Relaxed point defects in SrBaCuH5 (Ama2)

Each is one defect in a periodic cell, named by the atoms that it adds and removes. Nearby atoms may have rearranged, and its site needn't be the most stable one. Unless it was free, the lattice is the bulk crystal's, which may come from another functional.

Ba in place of one H atom (Ba9Cu8H39Sr8, charge +1), loosely relaxed in r2SCAN+rVV10:
64
Lattice="0 6.8663 6.9526 -7.4826 -6.8663 2.3175 7.4826 -6.8663 2.3175" pbc="T T T"
H 0.683 -2.288 1.378
H -1.288 -0.062 1.532
H 2.144 -4.343 2.298
Ba -1.732 -2.872 2.27
Cu 2.012 -2.694 2.283
Sr 0.015 -6.816 2.463
Sr 3.787 -6.773 2.571
H -4.322 -8.89 3.611
H 2.044 -1.708 3.648
H -3.478 -5.12 3.751
H -1.795 1.116 3.915
H -1.947 -7.129 4.008
H 1.84 -6.466 4.099
H 0.591 -8.832 4.223
Ba -6.015 -6.733 4.224
H 4.488 -4.794 4.185
H 1.807 1.345 4.175
H -0.781 -4.739 4.314
H 3.21 -8.78 4.41
Ba -5.434 -3.438 4.382
H 1.396 -12.018 4.543
Ba -1.932 -9.779 4.544
H 7.083 -4.492 4.477
Cu -2.161 -5.631 4.571
H -2.014 -1.698 4.563
Cu 1.848 -7.945 4.716
Cu 5.864 -5.566 4.655
Sr -3.746 0.065 4.844
Sr 3.7 -0.171 4.916
Ba 1.907 -3.958 4.979
Sr -0.072 -0.162 5.055
H -2.188 -5.644 6.171
H -0.558 2.045 6.166
H 1.794 -7.882 6.318
H -3.182 2.057 6.417
H -6.904 -2.123 6.487
Ba 1.859 2.992 6.499
H 0.64 -2.095 6.572
H 3.17 -2.118 6.563
H -4.24 -2.025 6.567
Ba -1.758 -3.123 6.749
H -1.935 -0.187 6.74
H 1.862 0.247 6.695
H -1.899 -8.568 6.841
Ba 5.597 -3.154 6.781
Sr -0.159 -6.769 6.977
Cu -5.614 -1.288 6.969
Cu -1.799 1.443 6.986
H 1.753 -5.204 7.102
Cu 1.912 -1.294 7.175
H -3.286 -4.734 8.263
H 5.264 1.547 8.411
H -5.686 -1.192 8.616
H -1.642 1.529 8.562
H -0.624 -4.846 8.766
H 1.948 -1.277 8.763
H -1.937 -7.003 8.877
H 1.714 -6.605 8.917
Sr -3.447 -0.135 8.856
H -1.623 -1.778 9.032
H 5.412 -1.718 9.018
Cu -2.136 -5.361 9.143
Ba 1.882 -3.814 9.305
Sr -0.326 -6.886 10.728

Ba in place of one H atom (Ba9Cu8H39Sr8, charge +3), loosely relaxed in r2SCAN+rVV10:
64
Lattice="0 6.8663 6.9526 -7.4826 -6.8663 2.3175 7.4826 -6.8663 2.3175" pbc="T T T"
H 0.691 -2.374 1.658
Ba 1.263 0.178 2.018
H -5.778 -5.311 2.25
Ba -1.823 -2.876 2.21
H 2.635 -4.143 2.321
Cu 2.149 -2.581 2.332
Sr -0.085 -6.952 2.431
Sr 3.787 -6.796 2.447
H -4.358 -8.615 3.659
H 2.031 -1.665 3.728
H 6.113 -6.963 3.768
H -1.457 1.054 3.83
H 1.811 -6.511 3.937
H -3.465 -4.939 3.88
H -2.015 -7.094 4.02
H 6.957 -4.501 4.126
H -0.819 -4.699 4.209
H 1.758 1.341 4.237
H 0.553 -8.876 4.342
H 3.132 -8.905 4.281
Ba -5.595 -3.362 4.361
H 4.333 -4.939 4.479
H -1.874 -1.682 4.544
Ba -2.088 -9.76 4.575
Cu 1.866 -7.952 4.647
Cu -2.148 -5.596 4.587
Cu 5.821 -5.591 4.582
Sr -3.644 0.134 4.778
Ba 1.738 -4.028 4.882
Sr 3.735 -0.171 4.9
Sr -0.023 -0.198 5.231
H 1.917 -7.796 6.242
H -2.131 -5.605 6.181
H -0.561 2.055 6.196
H -4.31 -2.065 6.428
H 3.122 -2.202 6.488
H -3.173 2.102 6.464
Ba 1.861 3 6.583
Ba 5.585 -3.177 6.732
H 0.587 -2.182 6.696
H -1.852 -8.565 6.847
Ba -1.923 -3.103 6.802
H -1.965 -0.176 6.787
H 1.923 0.193 6.781
Sr -0.119 -6.796 6.947
Cu -5.607 -1.3 6.938
Cu -1.801 1.453 7.012
H 1.895 -5.197 7.059
Cu 1.925 -1.384 7.188
H -3.303 -4.773 8.315
H 5.349 1.565 8.418
H -5.696 -1.252 8.576
H -1.668 1.535 8.583
H -0.615 -4.855 8.694
H 0.493 -8.853 8.766
H 1.942 -1.346 8.773
H -1.922 -7.008 8.887
H 1.79 -6.597 8.924
Sr -3.57 -0.019 8.915
H 5.527 -1.739 8.961
H -1.811 -1.795 9.066
Cu -2.097 -5.369 9.15
Ba 1.834 -3.832 9.287
Sr -0.292 -6.876 10.701

Ba in place of one H atom (Ba9Cu8H39Sr8, charge -1), loosely relaxed in r2SCAN+rVV10:
64
Lattice="0 6.8663 6.9526 -7.4826 -6.8663 2.3175 7.4826 -6.8663 2.3175" pbc="T T T"
H 0.629 -2.052 1.593
H -5.609 -5.281 1.974
Ba -1.758 -3.109 2.058
H -1.697 -0.163 2.072
Sr 0.044 -6.899 2.346
Cu 1.903 -1.349 2.326
Sr -3.656 -6.918 2.399
H 1.898 -5.28 2.369
Sr 3.819 -6.801 2.636
H -2.984 -4.901 3.745
H 0.643 -8.93 3.772
H -0.505 -4.859 3.847
H 1.854 -1.403 3.903
H -5.52 -6.696 4.101
Ba -5.245 -3.901 4.072
H -1.713 1.471 4.093
H 3.163 -9.05 4.152
H -4.212 -8.996 4.201
H -1.788 -7.139 4.223
H 4.393 -4.764 4.185
H 1.925 -6.656 4.271
H 7.039 -4.581 4.296
H -2.135 -1.94 4.402
Sr -0.225 -0.499 4.543
Ba 0.6 2.714 4.459
Cu 1.816 -8.218 4.635
Cu -1.759 -5.564 4.602
Ba 1.841 -3.923 4.58
Ba -1.686 -9.8 4.687
Cu 5.74 -5.446 4.794
H -4.565 -2.18 6.021
H 2.983 -1.937 5.951
H 1.617 0.28 6.146
H 1.639 -8.281 6.222
H -1.762 -5.442 6.183
H -3.239 2.024 6.328
H 0.491 -2.143 6.428
H -1.913 -0.225 6.368
H -0.714 2.465 6.655
H 1.809 -5.176 6.824
Cu 1.825 -1.231 6.832
H -1.936 -8.51 6.906
Sr 3.657 -6.874 6.947
Sr -3.736 -6.807 6.907
Ba -2.144 -3.032 6.901
Cu -5.579 -1.316 6.926
Cu -1.859 1.312 6.874
Ba 5.105 -2.759 7.03
Sr -0.063 -6.86 7.173
Ba 2.069 2.896 7.273
H 2.099 -1.27 8.401
H -5.31 -1.597 8.476
H -1.854 1.233 8.482
H -3.176 -4.791 8.642
H -0.628 -4.801 8.729
H 5.684 1.395 8.678
H -2.004 -7.032 8.923
H 1.957 -6.613 8.886
H 0.282 -8.513 9.079
Ba 1.836 -3.879 9.096
H -1.852 -1.76 9.161
H 5.482 -1.606 9.209
Sr -7.396 -0.157 9.198
Cu -1.95 -5.495 9.41

Ba in place of one H atom (Ba9Cu8H39Sr8, charge +2, atomic moments summing to 0.3 μB), relaxed in r2SCAN+rVV10:
64
Lattice="0 6.8663 6.9526 -7.4826 -6.8663 2.3175 7.4826 -6.8663 2.3175" pbc="T T T"
H 0.732 -2.363 1.523
Ba 1.381 0.14 1.983
H -5.838 -5.281 2.224
H 2.55 -4.224 2.306
Ba -1.743 -2.846 2.269
Cu 2.16 -2.638 2.28
Sr -0.065 -6.916 2.422
Sr 3.79 -6.772 2.531
H -4.314 -8.719 3.577
H 2.146 -1.697 3.668
H 6.166 -6.95 3.814
H -3.495 -5.043 3.828
H -1.609 1.085 3.889
H -1.995 -7.115 4.001
H 1.787 -6.485 3.994
H 1.777 1.345 4.223
H 0.571 -8.884 4.276
H 3.18 -8.829 4.333
H -0.821 -4.718 4.27
H 7.016 -4.49 4.253
H 4.396 -4.888 4.376
Ba -5.502 -3.391 4.371
Ba -2.044 -9.769 4.569
Cu -2.168 -5.623 4.576
Cu 5.858 -5.583 4.626
H -2.036 -1.678 4.571
Cu 1.85 -7.949 4.656
Sr -3.713 0.123 4.79
Ba 1.761 -3.972 4.915
Sr 3.717 -0.166 4.942
Sr -0.057 -0.199 5.154
H -2.185 -5.629 6.172
H -0.56 2.048 6.182
H 1.842 -7.829 6.259
H -3.178 2.074 6.414
H 3.126 -2.17 6.537
H -4.295 -2.058 6.487
Ba 1.86 2.989 6.54
H 0.591 -2.136 6.704
H 1.879 0.225 6.747
Ba 5.584 -3.17 6.759
Ba -1.862 -3.104 6.758
H -1.959 -0.178 6.77
H -1.884 -8.565 6.856
Cu -5.622 -1.298 6.942
Sr -0.147 -6.786 6.965
Cu -1.804 1.454 7
H 1.803 -5.19 7.07
Cu 1.913 -1.329 7.195
H -3.29 -4.753 8.306
H 5.324 1.555 8.427
H -5.71 -1.241 8.587
H -1.672 1.551 8.575
H -0.607 -4.856 8.741
H 0.51 -8.896 8.763
H 1.957 -1.301 8.78
H -1.927 -7.006 8.889
H 1.77 -6.598 8.927
Sr -3.541 -0.06 8.874
H -1.755 -1.799 9.044
H 5.473 -1.724 8.992
Cu -2.104 -5.364 9.156
Ba 1.875 -3.807 9.285
Sr -0.307 -6.883 10.723

Ba in place of one Cu atom (Ba9Cu7H40Sr8, charge +1), loosely relaxed in r2SCAN+rVV10:
64
Lattice="0 6.8663 6.9526 -7.4826 -6.8663 2.3175 7.4826 -6.8663 2.3175" pbc="T T T"
Sr -0.02 -0.019 0.172
H 3.111 -2.249 1.849
H 0.62 -2.265 1.884
H 1.872 -5.449 1.978
H -1.759 -0.221 2.02
H -5.608 -5.262 2.395
Ba -1.864 -2.969 2.354
Cu 1.866 -1.375 2.404
Sr -3.729 -6.892 2.502
Sr -0.062 -6.934 2.562
Sr 3.799 -6.937 2.567
H -0.586 -4.896 3.842
H 4.313 -4.915 3.857
Ba 1.867 -4.028 4.048
H -3.185 -4.759 4.098
H 6.918 -4.764 4.105
H 1.88 -1.379 4.061
H 1.862 -6.655 4.201
H 0.587 -9.029 4.258
H 3.126 -9.046 4.277
H -1.998 -7.078 4.358
H -5.627 -6.68 4.37
H 1.868 1.837 4.375
Ba -5.622 -3.691 4.545
H -2.266 -1.632 4.486
Sr -0.095 0.085 4.478
Ba -1.911 -9.829 4.706
Cu -1.845 -5.482 4.658
Cu 5.585 -5.499 4.664
Cu 1.86 -8.147 4.791
H 3.847 -2.408 5.198
H -0.01 -2.407 5.318
H 5.475 -5.359 6.235
H -1.719 -5.342 6.228
H 1.845 0.303 6.151
H -0.579 2.139 6.251
H 1.874 -8.048 6.379
H -4.367 -1.964 6.382
H -3.137 2.209 6.384
H -1.766 -0.161 6.468
Ba 1.963 -2.077 6.632
H -1.379 -8.539 6.81
Sr -3.655 -6.743 6.773
H 1.864 -4.773 6.813
Ba -2.049 -2.877 6.825
Ba 5.818 -2.89 6.811
Ba 1.872 2.878 6.789
Cu -1.817 1.387 6.975
Sr 0.049 -6.691 7.138
Sr 3.695 -6.7 7.141
Cu -5.613 -1.25 7.099
H -3.171 -4.74 8.535
H -1.859 1.373 8.566
H 5.583 1.379 8.564
H 0.632 -8.817 8.684
H -0.619 -4.686 8.707
H -5.618 -1.386 8.68
H -2.034 -7.039 8.784
H 1.871 -1.429 8.92
H 1.865 -6.553 8.985
H -1.839 -1.732 9.183
H 5.581 -1.724 9.16
Cu -1.945 -5.489 9.289
Ba 1.849 -3.996 9.608

Sr in place of one H atom (Ba8Cu8H39Sr9, charge +1), loosely relaxed in r2SCAN+rVV10:
64
Lattice="0 6.8663 6.9526 -7.4826 -6.8663 2.3175 7.4826 -6.8663 2.3175" pbc="T T T"
H 0.788 -1.811 1.315
H 1.775 -5.042 2.152
Cu 2.27 -1.746 2.213
Ba -1.67 -2.862 2.254
Sr 0.649 0.452 2.325
Sr -3.611 -6.993 2.402
Sr 3.744 -6.789 2.354
Sr 0.025 -6.801 2.482
H -5.93 -5.499 2.534
H -4.173 -9.43 3.597
H 1.477 -1.422 3.661
H 5.911 -6.832 3.754
H -3.152 -4.747 3.849
H -1.596 1.046 3.799
H 1.928 -6.572 4.12
H -0.588 -4.699 4.083
H 4.261 -4.698 4.114
H 0.7 -8.987 4.189
H -1.767 -7.027 4.22
H 3.247 -8.998 4.324
H 6.848 -4.365 4.328
H 1.564 1.484 4.297
Ba -5.387 -3.488 4.406
Ba -1.857 -9.758 4.599
Cu -1.929 -5.463 4.637
Cu 5.553 -5.444 4.589
Ba 1.862 -3.9 4.618
H -1.935 -1.659 4.584
Cu 1.955 -8.071 4.651
Sr 3.703 -0.101 4.687
Sr -3.736 0.106 4.778
Sr -0.128 -0.154 5.392
H -1.989 -5.472 6.224
H -4.232 -2.031 6.176
H 1.89 -7.969 6.257
H 3.173 -2.14 6.319
H -3.19 2.149 6.261
H -0.648 2.079 6.464
H 0.618 -2.206 6.596
Ba 5.592 -3.111 6.722
H 1.949 0.144 6.676
Ba 1.869 2.897 6.717
H -1.849 -8.519 6.841
H -2.118 -0.171 6.81
Sr -0.058 -6.788 6.937
H 1.851 -5.105 6.901
Ba -1.918 -3.014 6.949
Cu -5.494 -1.374 6.885
Cu 1.964 -1.43 7.105
Cu -2.01 1.449 7.09
H -3.25 -4.866 8.379
H -5.452 -1.445 8.471
H 5.509 1.483 8.462
H 0.561 -8.889 8.737
H -0.559 -4.878 8.698
H 1.97 -1.427 8.691
H -1.935 1.519 8.663
H -1.869 -7.083 8.885
H 1.785 -6.649 8.912
H 5.505 -1.788 9.001
Cu -2.001 -5.463 9.187
H -1.683 -1.717 9.168
Ba 1.886 -3.907 9.328
Sr -0.151 -7.103 10.79

Sr in place of one H atom (Ba8Cu8H39Sr9, charge +3), loosely relaxed in r2SCAN+rVV10:
64
Lattice="0 6.8663 6.9526 -7.4826 -6.8663 2.3175 7.4826 -6.8663 2.3175" pbc="T T T"
H 0.729 -1.766 1.031
H 1.461 -3.966 2.177
Ba -1.514 -2.741 2.232
Cu 1.745 -2.355 2.204
Sr 1.054 0.402 2.215
Sr -0.053 -6.813 2.398
H -5.762 -5.498 2.412
H 0.932 -1.703 3.538
H 6.183 -6.878 3.718
H 1.921 -6.488 3.822
H -1.454 1.021 3.781
H 0.68 -8.921 4.248
H 3.277 -8.863 4.249
H -1.815 -7.115 4.161
H -0.837 -4.648 4.211
H 7.01 -4.43 4.236
Ba -5.429 -3.337 4.241
H -3.667 -5.369 4.347
H 4.373 -4.821 4.252
H 1.684 1.295 4.306
H -4.359 -8.443 4.48
Cu 1.955 -7.932 4.544
Cu 5.785 -5.536 4.547
Ba -1.922 -9.811 4.572
H -1.953 -1.683 4.6
Cu -2.063 -5.607 4.687
Ba 1.832 -3.962 4.811
Sr 3.76 -0.149 4.785
Sr -3.652 0.126 4.762
Sr -0.119 -0.211 5.342
H 1.942 -7.774 6.137
H -4.199 -2.047 6.076
H -3.173 2.129 6.232
H -1.985 -5.587 6.291
H 3.177 -2.14 6.395
H -0.607 2.049 6.378
H -6.835 -2.151 6.506
Ba 1.834 2.942 6.495
H 0.627 -2.219 6.647
Ba 5.63 -3.176 6.712
H -1.861 -8.583 6.823
Cu -5.423 -1.385 6.826
H 1.93 0.18 6.777
Ba -1.919 -3.085 6.88
H -2.031 -0.148 6.921
Sr -0.056 -6.83 6.964
H 1.863 -5.181 7.003
Cu 1.956 -1.407 7.147
Cu -1.962 1.499 7.074
H -5.296 -1.442 8.409
H -3.255 -4.831 8.455
H 5.545 1.464 8.472
H -0.558 -4.877 8.679
H 1.945 -1.406 8.731
H -1.956 1.656 8.651
H -1.876 -7.089 8.909
H 1.794 -6.682 8.863
H 5.605 -1.823 8.962
H -1.77 -1.767 9.146
Cu -1.991 -5.458 9.2
Sr -3.559 -0.067 9.203
Ba 1.906 -3.901 9.304
Sr 3.896 -0.072 9.285
Sr -0.09 -7.091 10.736

Sr in place of one H atom (Ba8Cu8H39Sr9, charge -1), loosely relaxed in r2SCAN+rVV10:
64
Lattice="0 6.8663 6.9526 -7.4826 -6.8663 2.3175 7.4826 -6.8663 2.3175" pbc="T T T"
H 0.597 -2.049 1.758
H -5.579 -5.249 1.977
Ba -1.816 -3.163 1.971
H -1.558 -0.079 1.996
Cu 1.954 -1.328 2.32
Sr -3.677 -6.929 2.374
Sr 0.028 -6.892 2.396
H 1.917 -5.283 2.403
Sr 3.846 -6.789 2.647
H -3.053 -4.881 3.746
H 0.635 -8.963 3.824
H -0.531 -4.789 3.89
H 1.961 -1.418 3.9
H -5.559 -6.71 4.023
H -4.183 -8.951 4.115
H 3.173 -9.017 4.167
H -1.797 -7.107 4.214
Ba -5.384 -3.907 4.171
H -1.68 1.376 4.161
H 1.918 -6.651 4.276
H 4.409 -4.774 4.273
H -2.172 -1.944 4.32
Sr -0.195 -0.618 4.462
Cu 1.82 -8.213 4.634
Cu -1.805 -5.526 4.582
Ba 1.871 -3.925 4.587
Ba -1.722 -9.775 4.691
H 6.907 -4.206 4.66
Sr 0.44 2.561 4.666
Cu 5.812 -5.415 4.85
H -4.43 -2.042 5.922
H 2.975 -1.941 6.088
H 1.538 0.299 6.12
H 1.683 -8.25 6.216
H -1.843 -5.431 6.17
H -1.89 -0.255 6.309
H 0.485 -2.179 6.428
H -3.191 2.071 6.358
H -0.635 2.383 6.721
H 1.836 -5.18 6.824
Cu -1.831 1.265 6.849
H -2.011 -8.439 6.856
Ba -2.204 -3.001 6.901
Ba 5.229 -2.743 6.872
Cu -5.592 -1.462 6.867
Cu 1.761 -1.196 6.869
Sr 3.664 -6.867 6.959
Sr -3.785 -6.758 7.005
Sr -0.073 -6.852 7.097
Ba 2.086 2.935 7.332
H -5.311 -1.653 8.428
H 2.022 -1.203 8.444
H -1.867 1.181 8.464
H 0.458 -8.895 8.576
H -3.164 -4.799 8.676
H -0.623 -4.764 8.673
H 5.751 1.415 8.678
H -1.871 -7.028 8.944
H 1.779 -6.711 8.925
Ba 1.81 -3.833 9.085
H 5.461 -1.63 9.143
Sr -7.371 -0.214 9.135
H -1.844 -1.765 9.158
Cu -1.904 -5.476 9.405

Sr in place of one H atom (Ba8Cu8H39Sr9, charge +2, atomic moments summing to 0.3 μB), loosely relaxed in r2SCAN+rVV10:
64
Lattice="0 6.8663 6.9526 -7.4826 -6.8663 2.3175 7.4826 -6.8663 2.3175" pbc="T T T"
H 0.732 -1.824 1.344
H 1.769 -5.049 2.164
Ba -1.697 -2.884 2.225
Cu 2.143 -1.858 2.25
Sr 0.695 0.477 2.308
Sr -3.618 -6.937 2.362
Sr 3.729 -6.806 2.35
Sr 0.012 -6.814 2.481
H -5.951 -5.482 2.506
H -4.186 -9.341 3.726
H 5.936 -6.824 3.742
H 1.609 -1.38 3.696
H -1.564 1.041 3.781
H -3.167 -4.749 3.863
H 1.917 -6.575 4.111
H -0.614 -4.713 4.087
H 4.251 -4.689 4.121
H 0.687 -8.979 4.211
H -1.829 -7.04 4.23
H 3.232 -8.991 4.326
H 6.839 -4.357 4.319
H 1.582 1.474 4.271
Ba -5.42 -3.472 4.369
Ba -1.81 -9.796 4.596
Cu -1.944 -5.471 4.649
Cu 5.549 -5.449 4.577
H -1.851 -1.656 4.557
Cu 1.942 -8.064 4.663
Ba 1.829 -3.945 4.651
Sr 3.732 -0.086 4.714
Sr -3.716 0.114 4.762
Sr -0.097 -0.135 5.381
H -2 -5.461 6.235
H -4.217 -2.008 6.164
H 1.89 -7.949 6.264
H 3.17 -2.155 6.304
H -3.194 2.133 6.286
H -0.654 2.08 6.416
H 0.624 -2.212 6.555
Ba 5.577 -3.135 6.723
H 1.98 0.133 6.667
Ba 1.858 2.886 6.741
H -1.877 -8.523 6.821
H -2.084 -0.179 6.794
Sr -0.061 -6.779 6.939
H 1.872 -5.124 6.918
Ba -1.899 -2.999 6.94
Cu -5.476 -1.37 6.897
Cu 1.967 -1.445 7.095
Cu -1.991 1.435 7.083
H -3.242 -4.833 8.407
H -5.424 -1.457 8.483
H 5.492 1.475 8.466
H -0.572 -4.85 8.688
H 1.942 -1.431 8.68
H -1.91 1.516 8.651
H 0.577 -8.907 8.775
H -1.865 -7.077 8.878
H 1.786 -6.651 8.918
H 5.513 -1.779 8.994
Cu -1.995 -5.46 9.196
H -1.725 -1.717 9.174
Ba 1.883 -3.902 9.307
Sr -0.154 -7.092 10.755

Sr in place of one Cu atom (Ba8Cu7H40Sr9, charge +1), loosely relaxed in r2SCAN+rVV10:
64
Lattice="0 6.8663 6.9526 -7.4826 -6.8663 2.3175 7.4826 -6.8663 2.3175" pbc="T T T"
Sr -0.014 -0.025 0.174
H 0.618 -2.25 1.891
H 3.122 -2.242 1.872
H 1.878 -5.42 2.012
H -1.775 -0.216 2.008
Ba -1.872 -2.984 2.331
H -5.601 -5.27 2.381
Cu 1.87 -1.365 2.408
Sr -3.724 -6.895 2.501
Sr -0.043 -6.933 2.555
Sr 3.792 -6.932 2.551
H -0.576 -4.884 3.861
H 4.313 -4.885 3.853
H -3.174 -4.763 4.072
H 6.915 -4.758 4.089
Ba 1.867 -4.017 4.129
H 1.878 -1.374 4.067
H 0.599 -9.005 4.216
H 3.131 -9.022 4.235
H 1.872 -6.648 4.214
H -1.972 -7.082 4.338
H -5.624 -6.675 4.362
H 1.876 1.815 4.403
Ba -5.61 -3.734 4.548
H -2.227 -1.628 4.475
Sr -0.1 0.07 4.488
Cu 5.58 -5.492 4.65
Ba -1.871 -9.844 4.66
Cu -1.844 -5.489 4.653
Cu 1.867 -8.148 4.782
H 0.02 -2.369 5.404
H 3.734 -2.371 5.394
H -1.742 -5.355 6.226
H 5.486 -5.366 6.226
H 1.868 0.259 6.198
H -4.367 -1.976 6.342
H -0.583 2.113 6.274
H 1.873 -8.067 6.367
H -3.143 2.181 6.412
H -1.781 -0.181 6.468
Sr 1.877 -1.988 6.597
H -1.498 -8.499 6.8
Sr -3.637 -6.788 6.813
H 1.874 -4.582 6.849
Ba -2.036 -2.898 6.837
Ba 5.79 -2.909 6.831
Ba 1.867 2.871 6.807
Cu -1.834 1.358 6.98
Sr 0.031 -6.706 7.125
Sr 3.708 -6.708 7.128
Cu -5.617 -1.263 7.056
H 0.618 -8.832 8.649
H -3.164 -4.756 8.577
H -5.611 -1.392 8.64
H -1.842 1.349 8.572
H 5.593 1.358 8.573
H -0.604 -4.691 8.729
H -1.981 -7.05 8.796
H 1.876 -1.48 8.777
H 1.862 -6.564 8.926
H -1.83 -1.73 9.178
H 5.585 -1.728 9.171
Cu -1.915 -5.506 9.298
Ba 1.863 -3.995 9.576

Cu in place of one H atom (Ba8Cu9H39Sr8, charge +2), loosely relaxed in r2SCAN+rVV10:
64
Lattice="0 6.8663 6.9526 -7.4826 -6.8663 2.3175 7.4826 -6.8663 2.3175" pbc="T T T"
Sr -0.058 -0.017 0.153
H 0.43 -2.043 1.781
H -5.694 -5.249 2.135
H 3.09 -2.321 2.08
H 1.795 -5.344 2.297
Ba -2 -2.955 2.256
Cu 1.783 -1.397 2.356
Sr 3.727 -6.899 2.472
Sr -0.058 -6.882 2.787
H -3.209 -4.923 3.506
H 4.321 -4.795 3.837
H 3.123 -8.965 3.869
H 6.927 -4.851 4.045
H 1.729 -1.383 3.955
H 0.604 -9.004 4.141
H -5.527 -6.747 4.188
Ba -1.851 -10.015 4.446
H 5.573 -7.076 4.355
H 1.866 -6.695 4.463
Ba 1.921 -3.913 4.528
H -1.938 -1.667 4.517
Sr -0.117 0.023 4.513
Cu 5.547 -5.476 4.627
Cu -2.15 -5.396 4.631
H -0.713 -4.646 4.572
Ba -5.522 -4.046 4.551
Cu 1.943 -8.297 4.733
H -1.945 -7.007 4.678
Sr -3.727 0.067 4.709
H 2.122 1.473 4.824
H -3.07 -4.889 5.966
H 0.69 -1.921 5.987
H -0.586 1.996 6.03
H 5.478 -5.341 6.201
H 3.228 -2.083 6.234
H 2.084 -8.404 6.312
H -1.942 -0.198 6.512
H -3.111 2.134 6.526
H -5.319 -0.065 6.608
H -1.675 -8.773 6.73
Sr -3.606 -7.298 6.659
H 1.844 -5.115 6.873
Ba 5.676 -2.894 6.895
Ba -1.56 -2.806 6.885
Sr 0.082 -6.966 6.994
H -4.413 -2.806 7.011
Cu -5.661 -1.597 7.049
Cu 1.893 -1.612 6.963
Cu -1.745 1.34 6.955
Ba 1.566 2.944 7.169
Cu -4.018 -4.451 7.282
H 5.536 1.229 8.376
H 0.627 -9.063 8.489
H -1.96 -7.068 8.517
H 1.73 -1.221 8.461
H -1.491 1.454 8.516
H -0.612 -4.8 8.586
H -5.792 -1.489 8.646
H -3.21 -4.473 8.753
Cu -1.973 -5.57 9.084
Sr -3.773 -0.063 9.099
Ba 1.88 -3.928 9.24
H 5.605 -1.685 9.172
H -1.807 -1.629 9.217

Cu in place of one H atom (Ba8Cu9H39Sr8, charge +4), loosely relaxed in r2SCAN+rVV10:
64
Lattice="0 6.8663 6.9526 -7.4826 -6.8663 2.3175 7.4826 -6.8663 2.3175" pbc="T T T"
H 0.572 -2.371 1.295
Cu 1.919 -1.859 1.916
H 1.946 -5.065 2.041
Ba -1.78 -2.965 2.137
H -1.79 -0.206 2.079
Sr 0.061 -6.745 2.285
Sr 3.751 -6.777 2.432
H -2.319 -5.548 2.93
H -5.486 -6.192 3.419
H 1.91 -1.136 3.402
H -4.232 -9.179 3.516
H 0.586 -8.971 3.867
H 1.876 1.349 3.913
H 7.006 -4.74 4.019
H 1.857 -6.583 4.057
H -0.535 -4.724 4.142
H 4.423 -4.729 4.144
H -1.831 1.434 4.08
H 3.129 -9.001 4.274
Ba -5.543 -3.537 4.339
H -1.756 -6.969 4.389
Cu -2.048 -5.479 4.395
Ba -1.852 -9.759 4.519
Cu 1.779 -8.12 4.518
H -2.914 -4.229 4.483
Ba 1.937 -3.867 4.484
H -1.953 -1.771 4.471
Cu 5.74 -5.48 4.725
Sr -0.128 -0.172 4.769
Sr 3.84 -0.113 4.861
Cu -5.571 -6.507 4.953
H -2.039 -5.544 5.893
H 1.698 -8.025 6.114
H 0.634 -2.168 6.282
H 3.189 -2.131 6.301
H 1.817 0.161 6.276
H -4.351 -2.1 6.497
H -2.133 -0.227 6.562
Ba 1.914 2.812 6.59
H -1.826 -8.5 6.782
Sr 3.684 -6.919 6.8
H 1.962 -5.116 6.76
Ba -1.797 -2.996 6.813
Ba 5.722 -2.857 6.786
Cu -5.771 -1.376 6.865
Cu 1.888 -1.337 6.872
Cu -1.968 1.323 6.881
Sr 0.003 -6.726 7.009
H -0.552 1.983 7.01
H -3.255 2.061 7.439
H 0.557 -8.893 8.302
H -3.094 -4.825 8.372
H -5.933 -1.533 8.444
H 1.926 -1.244 8.454
H 5.541 1.505 8.458
H -0.532 -4.696 8.601
Sr -3.798 -0.317 8.801
H -1.736 -7.034 8.889
H 1.891 -6.626 9.014
Ba 1.907 -3.729 9.016
H 5.481 -1.683 9.104
H -1.761 -1.607 9.06
Cu -1.846 -5.446 9.192
Sr 7.306 -0.049 9.236

Cu in place of one H atom (Ba8Cu9H39Sr8, charge -2), loosely relaxed in r2SCAN+rVV10:
64
Lattice="0 6.8663 6.9526 -7.4826 -6.8663 2.3175 7.4826 -6.8663 2.3175" pbc="T T T"
H 0.658 -2.126 1.517
H 2.018 -5.091 2.201
H 3.24 -1.926 2.212
Sr 7.414 -6.829 2.346
Sr 0.016 -6.533 2.287
H -5.625 -5.235 2.272
Ba -1.777 -2.841 2.286
Sr -3.838 -6.931 2.432
Cu 1.735 -1.311 2.373
Sr 3.68 -6.963 2.512
H 6.862 -4.795 3.847
H -0.578 -4.66 3.902
H -1.635 1.395 3.945
H -1.832 -7.026 3.983
H 1.573 -1.346 3.951
H 3.215 -8.939 4.084
H 5.597 -7.052 4.175
H 1.72 -6.712 4.193
H -3.214 -4.758 4.194
H 4.318 -4.75 4.214
Ba -1.741 -9.83 4.317
H -5.634 -6.627 4.253
H 0.781 -9.365 4.529
Ba -5.721 -3.838 4.544
H -1.94 -1.597 4.55
H 1.763 1.766 4.495
Cu -1.811 -5.494 4.565
Ba 1.907 -3.822 4.612
Cu 1.905 -8.223 4.734
Cu 5.663 -5.513 4.674
Sr -3.677 0.107 4.792
Sr 0.025 -0.001 5.081
H 3.446 -1.953 5.623
H 0.307 -2.321 6.058
H -1.673 -5.523 6.152
H -3.046 2.183 6.179
H 2.029 -8.146 6.328
H -4.425 -2.113 6.315
H 2.172 0.241 6.363
H -1.655 -8.547 6.614
Sr -3.705 -6.854 6.65
Ba 5.513 -2.863 6.779
H -1.987 -0.166 6.752
Ba 2.168 3 6.837
H 1.925 -5.137 6.852
Ba -2.077 -3.05 6.899
Cu 2.608 -1.269 6.852
H -0.415 1.933 6.921
Cu -5.678 -1.328 6.962
Sr 0.079 -6.845 7.072
Cu -1.966 1.421 7.092
Cu 0.592 -2.002 7.667
H -3.13 -5.005 8.353
H 5.359 1.321 8.506
H 0.518 -8.896 8.585
H -5.727 -1.382 8.553
H -1.826 -7.151 8.691
H -2.205 1.544 8.657
H 1.898 -6.627 8.895
H -0.587 -4.827 8.884
H 5.663 -1.704 9.14
Cu -1.948 -5.659 9.244
H -3.078 -2.32 9.151
Ba 1.949 -3.926 9.329
